Relaxed crystal structures

LiYI4 (P2/m), relaxed in r2SCAN+rVV10:
{"group": "P2/m", "cell": {"a": 7.382, "b": 4.311, "c": 7.351, "beta": 108.84}, "sites": [["Li", "1a", 0, 0, 0], ["Y", "1e", 0.5, 0.5, 0], ["I", "2m", 0.2534, 0, 0.7424], ["I", "2n", 0.2413, 0.5, 0.2383]]}

YSI (Pmmn), relaxed in r2SCAN+rVV10:
{"group": "Pmmn", "origin": 1, "cell": {"a": 4.172, "b": 5.341, "c": 9.165}, "sites": [["Y", "2b", 0, 0.5, 0.1221], ["S", "2a", 0, 0, 0.0715], ["I", "2a", 0, 0, 0.6377]]}

YSeBr (Pmmn), relaxed in r2SCAN+rVV10:
{"group": "Pmmn", "origin": 1, "cell": {"a": 4.11, "b": 5.629, "c": 7.943}, "sites": [["Y", "2b", 0, 0.5, 0.1455], ["Se", "2a", 0, 0, 0.1053], ["Br", "2a", 0, 0, 0.6135]]}

YSc2Se3Cl3 (Pmmn), relaxed in r2SCAN+rVV10:
{"group": "Pmmn", "origin": 1, "cell": {"a": 11.532, "b": 5.448, "c": 7.448}, "sites": [["Y", "2b", 0, 0.5, 0.1749], ["Sc", "4f", 0.1652, 0, 0.8626], ["Se", "2a", 0, 0, 0.1195], ["Se", "4f", 0.3321, 0, 0.1118], ["Cl", "2a", 0, 0, 0.6395], ["Cl", "4f", 0.3147, 0, 0.6184]]}

YSc2Se3I3 (Pmmn), relaxed in r2SCAN+rVV10:
{"group": "Pmmn", "origin": 1, "cell": {"a": 12.157, "b": 5.457, "c": 8.792}, "sites": [["Y", "2b", 0, 0.5, 0.1238], ["Sc", "4f", 0.1681, 0, 0.8804], ["Se", "2a", 0, 0, 0.0818], ["Se", "4f", 0.3259, 0, 0.0948], ["I", "2a", 0, 0, 0.6464], ["I", "4f", 0.3261, 0, 0.6343]]}

YSc2Se3Cl3 (P2/c), relaxed in r2SCAN+rVV10:
{"group": "P2/c", "cell": {"a": 9.41, "b": 7.426, "c": 6.655, "beta": 90.08}, "sites": [["Y", "2e", 0, 0.1702, 0.25], ["Sc", "4g", 0.3383, 0.1403, 0.9141], ["Se", "4g", 0.1738, 0.1125, 0.5885], ["Se", "2f", 0.5, 0.1205, 0.25], ["Cl", "4g", 0.1807, 0.3824, 0.0592], ["Cl", "2f", 0.5, 0.6358, 0.25]]}

YSc2Se3Cl3 (Pmmn), relaxed in r2SCAN+rVV10:
{"group": "Pmmn", "origin": 1, "cell": {"a": 3.842, "b": 16.285, "c": 7.5}, "sites": [["Y", "2b", 0, 0.5, 0.1732], ["Sc", "4e", 0, 0.1646, 0.1356], ["Se", "2a", 0, 0, 0.1041], ["Se", "4e", 0, 0.3289, 0.1209], ["Cl", "2a", 0, 0, 0.5886], ["Cl", "4e", 0, 0.3358, 0.6458]]}

YSc2Se3Cl3 (P-1), relaxed in r2SCAN+rVV10:
{"group": "P-1", "cell": {"a": 9.421, "b": 7.429, "c": 6.649, "alpha": 90.45, "beta": 90.03, "gamma": 89.95}, "sites": [["Y", "2i", 0.8339, 0.1735, 0.92], ["Sc", "2i", 0.1722, 0.1365, 0.5838], ["Sc", "2i", 0.4941, 0.1398, 0.2495], ["Se", "2i", 0.0029, 0.1125, 0.2606], ["Se", "2i", 0.6614, 0.1221, 0.5771], ["Se", "2i", 0.3351, 0.1113, 0.9155], ["Cl", "2i", 0.0227, 0.3819, 0.7432], ["Cl", "2i", 0.6475, 0.3821, 0.103], ["Cl", "2i", 0.3288, 0.3626, 0.4124]]}
